Relaxed structures: P63/mmc Ti3AlC2(0001) on P63mc AlN(10-10)

10 cells of Ti3AlC2(0001) on 5 of AlN(10-10), with [14-50] along [2-423]; the film is strained by −0.6% and −4.8% in the plane and +1.6% along its normal. The learned potential PET-MAD placed the film on the substrate, for up to three pairs of terminations. DFT then relaxed up to 6 Å on each side of the interface, with the rest of the substrate held and the rest of the film rigid, and the same atoms of each slab alone.

The interface (90 Al, 40 C, 70 N and 60 Ti atoms), relaxed in r2SCAN+rVV10:
260
Lattice="-6.2031 4.9718 0 -3.1016 -9.9436 0 0 0 50.4" pbc="T T F"
N -6.205 -6.856 7.368
N -3.103 -6.856 7.368
N -6.205 -1.884 7.368
N -3.103 -1.884 7.368
N -6.205 3.088 7.368
Al -6.206 -5.106 7.564
Al -3.104 -5.106 7.564
Al -6.206 -0.134 7.564
Al -3.104 -0.134 7.564
Al -6.206 4.838 7.564
Al -4.653 -7.439 8.134
Al -7.755 -2.468 8.134
Al -4.653 -2.468 8.134
Al -1.552 -2.468 8.134
Al -4.653 2.504 8.134
N -7.757 -4.367 8.197
N -4.655 -4.367 8.197
N -1.553 -4.367 8.197
N -4.655 0.605 8.197
N -1.553 0.605 8.197
N -4.654 -6.879 10.007
Al -7.755 -4.994 10.043
Al -4.654 -4.994 10.043
N -7.755 -1.907 10.007
N -4.654 -1.907 10.007
N -1.552 -1.907 10.007
Al -7.755 -0.022 10.043
Al -4.654 -0.022 10.043
Al -1.552 -0.023 10.043
N -4.654 3.065 10.007
N -3.103 -9.357 10.894
Al -6.204 -7.454 10.89
Al -3.103 -7.454 10.89
N -6.205 -4.386 10.894
N -3.103 -4.386 10.894
Al -6.204 -2.482 10.89
Al -3.103 -2.482 10.89
N -6.205 0.586 10.894
N -3.103 0.586 10.894
Al -6.204 2.49 10.89
N -6.203 -6.878 12.688
N -3.102 -6.878 12.688
Al -6.203 -4.98 12.688
Al -3.102 -4.98 12.688
N -6.203 -1.906 12.688
N -3.102 -1.906 12.688
Al -6.203 -0.008 12.688
Al -3.102 -0.008 12.688
N -6.203 3.066 12.688
Al -6.203 4.963 12.688
Al -4.652 -7.466 13.583
N -7.754 -4.392 13.583
N -4.652 -4.392 13.583
N -1.551 -4.392 13.583
Al -7.754 -2.494 13.583
Al -4.652 -2.494 13.583
Al -1.551 -2.494 13.583
N -4.652 0.58 13.583
N -1.551 0.58 13.583
Al -4.652 2.478 13.583
N -4.652 -6.878 15.374
Al -7.754 -4.98 15.374
Al -4.652 -4.98 15.374
N -7.754 -1.906 15.374
N -4.652 -1.906 15.374
N -1.551 -1.906 15.374
Al -7.754 -0.008 15.374
Al -4.652 -0.008 15.374
Al -1.551 -0.008 15.374
N -4.652 3.066 15.374
N -3.102 -9.364 16.269
Al -3.102 -7.466 16.269
N -6.203 -4.392 16.269
N -3.102 -4.392 16.269
Al -6.203 -2.494 16.269
Al -3.102 -2.494 16.269
N -6.203 0.58 16.269
N -3.102 0.58 16.269
Al -6.203 2.478 16.269
Al -3.102 2.478 16.269
N -6.203 -6.878 18.06
N -3.102 -6.878 18.06
Al -6.203 -4.98 18.06
Al -3.102 -4.98 18.06
N -6.203 -1.906 18.06
N -3.102 -1.906 18.06
Al -6.203 -0.008 18.06
Al -3.102 -0.008 18.06
N -6.203 3.066 18.06
Al -6.203 4.963 18.06
Al -4.652 -7.466 18.955
N -7.754 -4.392 18.955
N -4.652 -4.392 18.955
N -1.551 -4.392 18.955
Al -7.754 -2.494 18.955
Al -4.652 -2.494 18.955
Al -1.551 -2.494 18.955
N -4.652 0.58 18.955
N -1.551 0.58 18.955
Al -4.652 2.478 18.955
N -4.645 -6.877 20.736
N -7.743 -1.908 20.742
N -4.649 -1.902 20.727
N -1.555 -1.904 20.716
N -4.655 3.066 20.733
Al -7.756 -4.977 20.766
Al -4.642 -4.98 20.759
Al -7.748 -0.013 20.771
Al -4.646 -0.009 20.768
Al -1.557 -0.006 20.764
Al -3.095 -7.471 21.621
Al -6.187 -2.503 21.62
Al -3.098 -2.496 21.596
Al -6.216 2.47 21.59
Al -3.099 2.478 21.61
N -3.114 -9.361 21.672
N -6.19 -4.394 21.662
N -3.095 -4.393 21.69
N -6.19 0.571 21.702
N -3.105 0.586 21.701
N -3.081 -1.868 23.341
N -6.271 3.088 23.332
N -6.214 -6.872 23.372
N -3.076 -6.884 23.393
N -6.148 -1.922 23.405
Al -6.182 -4.979 23.477
Al -3.084 -5.011 23.516
Al -6.182 -0.032 23.528
Al -3.091 0.037 23.544
Al -0.038 0.008 23.496
Al -4.737 2.589 24.23
Al -4.652 -7.397 24.317
N -7.745 -4.44 24.333
Al -7.717 -2.551 24.289
Al -4.562 -2.494 24.264
Al -1.573 -2.543 24.257
N -1.542 -4.441 24.449
N -4.637 -4.418 24.478
N -1.552 0.578 24.531
N -4.651 0.615 24.611
Ti -7.937 -4.524 26.422
Ti -6.477 0.472 26.441
Ti -5.127 -5.59 26.536
Ti -3.014 -3.539 26.513
Ti -3.705 -0.578 26.487
Ti -4.548 -8.544 26.6
Ti -5.853 -2.569 26.64
Ti -0.803 -1.527 26.623
Ti -2.413 -6.549 26.655
Ti -4.239 2.362 26.7
C -6.831 -5.871 27.621
C -1.89 -4.867 27.639
C -2.514 -1.897 27.63
C -5.326 -0.893 27.609
C -4.062 -6.87 27.732
C -4.684 -3.89 27.651
C -7.491 -2.898 27.722
C -0.301 0.105 27.654
C -3.115 1.02 27.669
C -5.926 2.062 27.669
Ti -2.924 -8.201 28.985
Ti -5.71 -7.211 28.987
Ti -3.543 -5.205 28.971
Ti -6.337 -4.232 28.96
Ti -1.38 -3.219 28.957
Ti -4.162 -2.233 28.96
Ti -6.955 -1.223 28.974
Ti -1.991 -0.263 28.963
Ti -4.795 0.73 28.976
Ti -5.39 3.742 28.973
C -4.583 -8.537 30.277
C -2.412 -6.539 30.281
C -5.203 -5.546 30.271
C -7.989 -4.556 30.266
C -3.033 -3.557 30.265
C -5.819 -2.564 30.27
C -0.856 -1.573 30.268
C -3.651 -0.58 30.261
C -6.446 0.418 30.259
C -4.268 2.401 30.273
Ti -4.078 -6.878 31.371
Ti -6.869 -5.884 31.371
Ti -1.907 -4.89 31.371
Ti -4.698 -3.895 31.371
Ti -7.489 -2.901 31.371
Ti -2.527 -1.907 31.371
Ti -5.318 -0.912 31.371
Ti -0.356 0.082 31.371
Ti -3.147 1.076 31.371
Ti -5.939 2.071 31.371
Al -2.949 -8.205 33.671
Al -5.741 -7.211 33.671
Al -3.57 -5.222 33.671
Al -6.361 -4.228 33.671
Al -1.399 -3.234 33.671
Al -4.19 -2.239 33.671
Al -6.981 -1.245 33.671
Al -2.019 -0.25 33.671
Al -4.81 0.744 33.671
Al -5.431 3.727 33.671
Ti -4.077 -6.881 35.971
Ti -6.869 -5.887 35.971
Ti -1.906 -4.893 35.971
Ti -4.698 -3.898 35.971
Ti -7.489 -2.904 35.971
Ti -2.526 -1.91 35.971
Ti -5.318 -0.915 35.971
Ti -0.355 0.079 35.971
Ti -3.147 1.073 35.971
Ti -5.938 2.068 35.971
C -4.583 -8.538 37.084
C -2.412 -6.549 37.084
C -5.203 -5.555 37.084
C -7.995 -4.56 37.084
C -3.032 -3.566 37.084
C -5.824 -2.572 37.084
C -0.861 -1.577 37.084
C -3.653 -0.583 37.084
C -6.444 0.411 37.084
C -4.273 2.4 37.084
Ti -2.921 -8.206 38.388
Ti -5.713 -7.212 38.388
Ti -3.541 -5.223 38.388
Ti -6.333 -4.229 38.388
Ti -1.37 -3.235 38.388
Ti -4.162 -2.24 38.388
Ti -6.953 -1.246 38.388
Ti -1.991 -0.252 38.388
Ti -4.782 0.743 38.388
Ti -5.402 3.726 38.388
C -4.055 -6.878 39.687
C -6.846 -5.883 39.687
C -1.884 -4.889 39.687
C -4.675 -3.895 39.687
C -7.467 -2.9 39.687
C -2.504 -1.906 39.687
C -5.296 -0.912 39.687
C -0.333 0.083 39.687
C -3.125 1.077 39.687
C -5.916 2.072 39.687
Ti -4.562 -8.535 40.804
Ti -2.391 -6.546 40.804
Ti -5.183 -5.552 40.804
Ti -7.974 -4.558 40.804
Ti -3.012 -3.563 40.804
Ti -5.803 -2.569 40.804
Ti -0.841 -1.575 40.804
Ti -3.632 -0.58 40.804
Ti -6.423 0.414 40.804
Ti -4.252 2.403 40.804
Al -2.882 -8.205 43.066
Al -5.673 -7.211 43.066
Al -3.502 -5.222 43.066
Al -6.294 -4.228 43.066
Al -1.331 -3.233 43.066
Al -4.123 -2.239 43.066
Al -6.914 -1.245 43.066
Al -1.952 -0.25 43.066
Al -4.743 0.744 43.066
Al -5.363 3.727 43.066

The strained slab of P63/mmc Ti3AlC2(0001) alone (20 Al, 40 C and 60 Ti atoms), relaxed in r2SCAN+rVV10:
120
Lattice="-6.2031 4.9718 0 -3.1016 -9.9436 0 0 0 30.24" pbc="T T F"
Ti -4.54 -8.585 6.903
Ti -2.369 -6.597 6.903
Ti -5.161 -5.602 6.903
Ti -7.952 -4.608 6.903
Ti -2.99 -3.614 6.903
Ti -5.781 -2.619 6.903
Ti -0.818 -1.625 6.903
Ti -3.61 -0.631 6.903
Ti -6.401 0.364 6.903
Ti -4.23 2.353 6.903
C -4.039 -6.933 7.971
C -6.83 -5.939 7.971
C -1.868 -4.944 7.971
C -4.659 -3.95 7.971
C -7.451 -2.955 7.971
C -2.488 -1.961 7.971
C -5.279 -0.967 7.971
C -0.317 0.028 7.971
C -3.108 1.022 7.971
C -5.9 2.016 7.971
Ti -2.904 -8.258 9.298
Ti -5.696 -7.264 9.298
Ti -3.525 -5.275 9.298
Ti -6.316 -4.281 9.298
Ti -1.354 -3.287 9.298
Ti -4.145 -2.292 9.298
Ti -6.936 -1.298 9.298
Ti -1.974 -0.304 9.298
Ti -4.765 0.691 9.298
Ti -5.386 3.674 9.298
C -4.563 -8.589 10.595
C -2.392 -6.601 10.595
C -5.183 -5.606 10.595
C -7.974 -4.612 10.595
C -3.012 -3.617 10.595
C -5.803 -2.623 10.595
C -0.841 -1.629 10.595
C -3.632 -0.634 10.595
C -6.424 0.36 10.595
C -4.252 2.349 10.595
Ti -4.06 -6.936 11.693
Ti -6.852 -5.941 11.693
Ti -1.889 -4.947 11.693
Ti -4.681 -3.953 11.693
Ti -7.472 -2.958 11.693
Ti -2.51 -1.964 11.693
Ti -5.301 -0.969 11.693
Ti -0.338 0.025 11.693
Ti -3.13 1.019 11.693
Ti -5.921 2.014 11.693
Al -2.932 -8.262 13.993
Al -5.724 -7.268 13.993
Al -3.552 -5.279 13.993
Al -6.344 -4.285 13.993
Al -1.381 -3.291 13.993
Al -4.173 -2.296 13.993
Al -6.964 -1.302 13.993
Al -2.002 -0.308 13.993
Al -4.793 0.687 13.993
Al -5.413 3.67 13.993
Ti -4.06 -6.939 16.293
Ti -6.851 -5.944 16.293
Ti -1.889 -4.95 16.293
Ti -4.68 -3.956 16.293
Ti -7.472 -2.961 16.293
Ti -2.509 -1.967 16.293
Ti -5.301 -0.972 16.293
Ti -0.338 0.022 16.293
Ti -3.129 1.016 16.293
Ti -5.921 2.011 16.293
C -4.566 -8.595 17.406
C -2.395 -6.606 17.406
C -5.186 -5.612 17.406
C -7.977 -4.618 17.406
C -3.015 -3.623 17.406
C -5.806 -2.629 17.406
C -0.844 -1.634 17.406
C -3.635 -0.64 17.406
C -6.427 0.354 17.406
C -4.256 2.343 17.406
Ti -2.904 -8.264 18.71
Ti -5.695 -7.269 18.71
Ti -3.524 -5.281 18.71
Ti -6.316 -4.286 18.71
Ti -1.353 -3.292 18.71
Ti -4.144 -2.298 18.71
Ti -6.936 -1.303 18.71
Ti -1.973 -0.309 18.71
Ti -4.765 0.686 18.71
Ti -5.385 3.669 18.71
C -4.038 -6.935 20.009
C -6.829 -5.941 20.009
C -1.867 -4.946 20.009
C -4.658 -3.952 20.009
C -7.449 -2.957 20.009
C -2.487 -1.963 20.009
C -5.278 -0.969 20.009
C -0.316 0.026 20.009
C -3.107 1.02 20.009
C -5.899 2.014 20.009
Ti -4.545 -8.592 21.125
Ti -2.374 -6.604 21.125
Ti -5.165 -5.609 21.125
Ti -7.957 -4.615 21.125
Ti -2.994 -3.62 21.125
Ti -5.786 -2.626 21.125
Ti -0.823 -1.632 21.125
Ti -3.615 -0.637 21.125
Ti -6.406 0.357 21.125
Ti -4.235 2.346 21.125
Al -2.865 -8.262 23.388
Al -5.656 -7.268 23.388
Al -3.485 -5.279 23.388
Al -6.277 -4.285 23.388
Al -1.314 -3.291 23.388
Al -4.105 -2.296 23.388
Al -6.897 -1.302 23.388
Al -1.934 -0.307 23.388
Al -4.726 0.687 23.388
Al -5.346 3.67 23.388

The interface (90 Al, 40 C, 70 N and 60 Ti atoms), relaxed in r2SCAN+rVV10:
260
Lattice="-6.2031 4.9718 0 -3.1016 -9.9436 0 0 0 50.4" pbc="T T F"
N -6.205 -6.856 7.362
N -3.103 -6.856 7.362
N -6.205 -1.884 7.362
N -3.103 -1.884 7.362
N -6.205 3.088 7.362
Al -6.206 -5.106 7.558
Al -3.104 -5.106 7.558
Al -6.206 -0.134 7.558
Al -3.104 -0.134 7.558
Al -6.206 4.838 7.558
Al -4.653 -7.439 8.128
Al -7.755 -2.468 8.128
Al -4.653 -2.468 8.128
Al -1.552 -2.468 8.128
Al -4.653 2.504 8.128
N -7.757 -4.367 8.191
N -4.655 -4.367 8.191
N -1.553 -4.367 8.191
N -4.655 0.605 8.191
N -1.553 0.605 8.191
N -4.654 -6.879 10.001
Al -7.755 -4.994 10.037
Al -4.654 -4.994 10.037
N -7.755 -1.907 10.001
N -4.654 -1.907 10.001
N -1.552 -1.907 10.001
Al -7.755 -0.022 10.037
Al -4.654 -0.022 10.037
Al -1.552 -0.023 10.037
N -4.654 3.065 10.001
N -3.103 -9.357 10.887
Al -6.204 -7.454 10.883
Al -3.103 -7.454 10.883
N -6.205 -4.386 10.887
N -3.103 -4.386 10.887
Al -6.204 -2.482 10.883
Al -3.103 -2.482 10.883
N -6.205 0.586 10.887
N -3.103 0.586 10.887
Al -6.204 2.49 10.883
N -6.203 -6.878 12.682
N -3.102 -6.878 12.682
Al -6.203 -4.98 12.682
Al -3.102 -4.98 12.682
N -6.203 -1.906 12.682
N -3.102 -1.906 12.682
Al -6.203 -0.008 12.682
Al -3.102 -0.008 12.682
N -6.203 3.066 12.682
Al -6.203 4.963 12.682
Al -4.652 -7.466 13.577
N -7.754 -4.392 13.577
N -4.652 -4.392 13.577
N -1.551 -4.392 13.577
Al -7.754 -2.494 13.577
Al -4.652 -2.494 13.577
Al -1.551 -2.494 13.577
N -4.652 0.58 13.577
N -1.551 0.58 13.577
Al -4.652 2.478 13.577
N -4.652 -6.878 15.368
Al -7.754 -4.98 15.368
Al -4.652 -4.98 15.368
N -7.754 -1.906 15.368
N -4.652 -1.906 15.368
N -1.551 -1.906 15.368
Al -7.754 -0.008 15.368
Al -4.652 -0.008 15.368
Al -1.551 -0.008 15.368
N -4.652 3.066 15.368
N -3.102 -9.364 16.263
Al -3.102 -7.466 16.263
N -6.203 -4.392 16.263
N -3.102 -4.392 16.263
Al -6.203 -2.494 16.263
Al -3.102 -2.494 16.263
N -6.203 0.58 16.263
N -3.102 0.58 16.263
Al -6.203 2.478 16.263
Al -3.102 2.478 16.263
N -6.203 -6.878 18.054
N -3.102 -6.878 18.054
Al -6.203 -4.98 18.054
Al -3.102 -4.98 18.054
N -6.203 -1.906 18.054
N -3.102 -1.906 18.054
Al -6.203 -0.008 18.054
Al -3.102 -0.008 18.054
N -6.203 3.066 18.054
Al -6.203 4.963 18.054
Al -4.652 -7.466 18.949
N -7.754 -4.392 18.949
N -4.652 -4.392 18.949
N -1.551 -4.392 18.949
Al -7.754 -2.494 18.949
Al -4.652 -2.494 18.949
Al -1.551 -2.494 18.949
N -4.652 0.58 18.949
N -1.551 0.58 18.949
Al -4.652 2.478 18.949
N -4.646 -6.874 20.736
N -7.749 -1.908 20.736
N -4.646 -1.906 20.735
N -1.544 -1.906 20.724
Al -1.549 -0.008 20.747
N -4.648 3.067 20.731
Al -7.751 -4.979 20.75
Al -4.647 -4.976 20.75
Al -7.747 -0.011 20.751
Al -4.647 -0.008 20.754
Al -3.097 -7.469 21.621
Al -6.196 -2.491 21.622
Al -3.088 -2.497 21.612
Al -6.2 2.467 21.608
Al -3.098 2.474 21.615
N -3.101 -9.362 21.655
N -6.2 -4.389 21.66
N -3.093 -4.396 21.66
N -6.199 0.573 21.666
N -3.095 0.584 21.658
N -6.186 -6.881 23.394
N -3.079 -6.884 23.413
N -6.201 -1.879 23.407
N -3.07 -1.867 23.373
N -6.213 3.059 23.373
Al -6.177 -4.996 23.463
Al -3.092 -4.982 23.472
Al -6.208 0.019 23.494
Al -3.085 0.016 23.478
Al -6.211 4.934 23.451
Al -4.634 -7.483 24.299
N -4.64 -4.314 24.323
Al -7.733 -2.572 24.294
Al -1.549 -2.485 24.321
Al -4.62 -2.427 24.264
Al -4.661 2.53 24.309
N -7.752 -4.492 24.366
N -1.567 -4.386 24.392
N -4.635 0.629 24.379
N -1.529 0.571 24.389
Al -4.581 -4.232 26.243
Al -7.813 -5.021 26.271
Al -1.568 -4.533 26.343
Al -1.536 0.316 26.339
Al -4.57 0.575 26.318
Al -6.571 -2.138 26.649
Al -3.326 -1.81 26.62
Al -2.886 -7.135 26.654
Al -5.438 -6.746 26.662
Al -6.351 2.695 26.651
Ti -3.135 -0.022 28.736
Ti -4.104 -7.982 28.844
Ti -4.673 -5.045 28.802
Ti -7.465 -3.936 28.795
Ti -2.475 -3.033 28.819
Ti -8.061 -1.022 28.847
Ti -0.35 -0.947 28.843
Ti -5.956 0.967 28.77
Ti -3.838 2.964 28.788
Ti -5.242 -2.024 28.865
C -2.928 -9.274 29.917
C -3.556 -6.33 29.923
C -6.362 -5.332 29.871
C -1.374 -4.337 29.936
C -4.155 -3.367 29.914
C -6.946 -2.341 29.944
C -2.014 -1.343 29.9
C -4.79 -0.35 29.891
C -2.671 1.643 29.897
C -5.452 2.631 29.919
Ti -2.423 -7.643 31.223
Ti -5.231 -6.656 31.209
Ti -8.008 -5.652 31.211
Ti -3.04 -4.669 31.219
Ti -5.829 -3.678 31.215
Ti -0.874 -2.67 31.217
Ti -3.656 -1.68 31.214
Ti -6.445 -0.686 31.219
Ti -1.507 0.314 31.217
Ti -4.297 1.303 31.2
C -4.083 -7.978 32.511
C -1.912 -5.989 32.511
C -4.704 -4.995 32.511
C -7.495 -4 32.511
C -2.533 -3.006 32.511
C -5.324 -2.012 32.511
C -0.361 -1.017 32.511
C -3.153 -0.023 32.511
C -5.944 0.972 32.511
C -3.773 2.96 32.511
Ti -2.955 -9.303 33.623
Ti -3.575 -6.32 33.623
Ti -6.367 -5.326 33.623
Ti -1.404 -4.332 33.623
Ti -4.196 -3.337 33.623
Ti -6.987 -2.343 33.623
Ti -2.025 -1.349 33.623
Ti -4.816 -0.354 33.623
Ti -2.645 1.635 33.623
Ti -5.436 2.629 33.623
Al -2.445 -7.647 35.924
Al -5.237 -6.652 35.924
Al -8.028 -5.658 35.924
Al -3.066 -4.663 35.924
Al -5.857 -3.669 35.924
Al -0.895 -2.675 35.924
Al -3.686 -1.68 35.924
Al -6.477 -0.686 35.924
Al -1.515 0.308 35.924
Al -4.306 1.303 35.924
Ti -2.954 -9.304 38.223
Ti -3.574 -6.321 38.223
Ti -6.366 -5.327 38.223
Ti -1.403 -4.332 38.223
Ti -4.195 -3.338 38.223
Ti -6.986 -2.344 38.223
Ti -2.023 -1.349 38.223
Ti -4.815 -0.355 38.223
Ti -2.644 1.634 38.223
Ti -5.435 2.628 38.223
C -4.079 -7.978 39.331
C -1.908 -5.989 39.331
C -4.699 -4.995 39.331
C -7.491 -4.001 39.331
C -2.528 -3.006 39.331
C -5.319 -2.012 39.331
C -0.357 -1.018 39.331
C -3.148 -0.023 39.331
C -5.94 0.971 39.331
C -3.769 2.96 39.331
Ti -2.42 -7.646 40.63
Ti -5.211 -6.652 40.63
Ti -8.003 -5.658 40.63
Ti -3.04 -4.663 40.63
Ti -5.832 -3.669 40.63
Ti -0.869 -2.675 40.63
Ti -3.66 -1.68 40.63
Ti -6.452 -0.686 40.63
Ti -1.489 0.308 40.63
Ti -4.281 1.303 40.63
C -2.93 -9.304 41.961
C -3.55 -6.321 41.961
C -6.341 -5.327 41.961
C -1.379 -4.332 41.961
C -4.17 -3.338 41.961
C -6.962 -2.344 41.961
C -1.999 -1.349 41.961
C -4.791 -0.355 41.961
C -2.619 1.634 41.961
C -5.411 2.628 41.961
Ti -4.054 -7.978 43.062
Ti -1.883 -5.989 43.062
Ti -4.674 -4.995 43.062
Ti -7.466 -4.001 43.062
Ti -2.503 -3.006 43.062
Ti -5.295 -2.012 43.062
Ti -0.332 -1.018 43.062
Ti -3.124 -0.023 43.062
Ti -5.915 0.971 43.062
Ti -3.744 2.96 43.062

The strained slab of P63/mmc Ti3AlC2(0001) alone (20 Al, 40 C and 60 Ti atoms), relaxed in r2SCAN+rVV10:
120
Lattice="-6.2031 4.9718 0 -3.1016 -9.9436 0 0 0 30.24" pbc="T T F"
Al -5.136 -6.689 6.865
Al -7.928 -5.695 6.865
Al -2.965 -4.7 6.865
Al -5.756 -3.706 6.865
Al -8.548 -2.712 6.865
Al -3.586 -1.717 6.865
Al -6.377 -0.723 6.865
Al -1.415 0.271 6.865
Al -4.206 1.266 6.865
Al -6.997 2.26 6.865
Ti -4.017 -8.017 9.133
Ti -4.637 -5.034 9.133
Ti -7.428 -4.04 9.133
Ti -2.466 -3.045 9.133
Ti -5.257 -2.051 9.133
Ti -8.049 -1.057 9.133
Ti -3.086 -0.062 9.133
Ti -5.878 0.932 9.133
Ti -3.707 2.921 9.133
Ti -6.498 3.915 9.133
C -3.512 -6.363 10.243
C -6.303 -5.368 10.243
C -9.094 -4.374 10.243
C -4.132 -3.38 10.243
C -6.923 -2.385 10.243
C -1.961 -1.391 10.243
C -4.752 -0.397 10.243
C -7.544 0.598 10.243
C -2.581 1.592 10.243
C -5.373 2.586 10.243
Ti -5.17 -6.694 11.538
Ti -7.962 -5.7 11.538
Ti -2.999 -4.706 11.538
Ti -5.791 -3.711 11.538
Ti -8.582 -2.717 11.538
Ti -3.62 -1.723 11.538
Ti -6.411 -0.728 11.538
Ti -1.449 0.266 11.538
Ti -4.24 1.261 11.538
Ti -7.031 2.255 11.538
C -4.037 -8.019 12.837
C -4.658 -5.036 12.837
C -7.449 -4.042 12.837
C -2.487 -3.048 12.837
C -5.278 -2.053 12.837
C -8.069 -1.059 12.837
C -3.107 -0.065 12.837
C -5.898 0.93 12.837
C -3.727 2.918 12.837
C -6.519 3.913 12.837
Ti -3.529 -6.362 13.949
Ti -6.321 -5.368 13.949
Ti -9.112 -4.373 13.949
Ti -4.15 -3.379 13.949
Ti -6.941 -2.385 13.949
Ti -1.979 -1.39 13.949
Ti -4.77 -0.396 13.949
Ti -7.561 0.598 13.949
Ti -2.599 1.593 13.949
Ti -5.39 2.587 13.949
Al -2.4 -7.688 16.25
Al -5.191 -6.694 16.25
Al -7.982 -5.7 16.25
Al -3.02 -4.705 16.25
Al -5.811 -3.711 16.25
Al -0.849 -2.716 16.25
Al -3.64 -1.722 16.25
Al -6.432 -0.728 16.25
Al -1.469 0.267 16.25
Al -4.26 1.261 16.25
Ti -3.528 -6.363 18.549
Ti -6.32 -5.369 18.549
Ti -9.111 -4.374 18.549
Ti -4.149 -3.38 18.549
Ti -6.94 -2.386 18.549
Ti -1.978 -1.391 18.549
Ti -4.769 -0.397 18.549
Ti -7.56 0.598 18.549
Ti -2.598 1.592 18.549
Ti -5.389 2.586 18.549
C -4.033 -8.02 19.657
C -4.653 -5.037 19.657
C -7.445 -4.042 19.657
C -2.482 -3.048 19.657
C -5.274 -2.054 19.657
C -8.065 -1.059 19.657
C -3.102 -0.065 19.657
C -5.894 0.929 19.657
C -3.723 2.918 19.657
C -6.514 3.913 19.657
Ti -5.165 -6.694 20.956
Ti -7.957 -5.699 20.956
Ti -2.994 -4.705 20.956
Ti -5.786 -3.711 20.956
Ti -8.577 -2.716 20.956
Ti -3.615 -1.722 20.956
Ti -6.406 -0.728 20.956
Ti -1.443 0.267 20.956
Ti -4.235 1.261 20.956
Ti -7.026 2.256 20.956
C -3.504 -6.363 22.287
C -6.295 -5.368 22.287
C -9.087 -4.374 22.287
C -4.124 -3.38 22.287
C -6.916 -2.385 22.287
C -1.953 -1.391 22.287
C -4.745 -0.397 22.287
C -7.536 0.598 22.287
C -2.574 1.592 22.287
C -5.365 2.587 22.287
Ti -4.008 -8.02 23.388
Ti -4.628 -5.037 23.388
Ti -7.42 -4.042 23.388
Ti -2.457 -3.048 23.388
Ti -5.249 -2.054 23.388
Ti -8.04 -1.059 23.388
Ti -3.078 -0.065 23.388
Ti -5.869 0.929 23.388
Ti -3.698 2.918 23.388
Ti -6.489 3.913 23.388
